Relaxed surfaces of PdAu2 (Immm)

Miller indices refer to the conventional cell with roughly a = 2.9 Å, b = 8.6 Å, c = 4.0 Å. A slab's termination, or an adsorbate's site, needn't be the most stable one. Unless it was free, the lattice is the bulk crystal's, which may come from another functional.

A (101) slab with OH added as an adsorbate (Au8HOPd4), relaxed in RPBE with the first 6 atoms held:
14
Lattice="5.0241 0 0 -2.512 4.3697 0 0 0 21.4546" pbc="T T F"
Au 2.609 1.446 5.846
Au 0.097 2.923 5.846
Pd 0.085 0 5.923
Pd 3.309 0 8.271
Au 0.803 1.443 8.285
Au 3.316 2.927 8.285
Au 4.039 1.475 10.638
Pd 1.559 0.027 10.68
Au 1.516 2.922 10.668
Pd 4.825 0.03 12.896
Au 2.289 1.414 13.106
Au -0.148 2.941 13.106
O 3.604 2.167 14.839
H 3.156 2.939 15.234
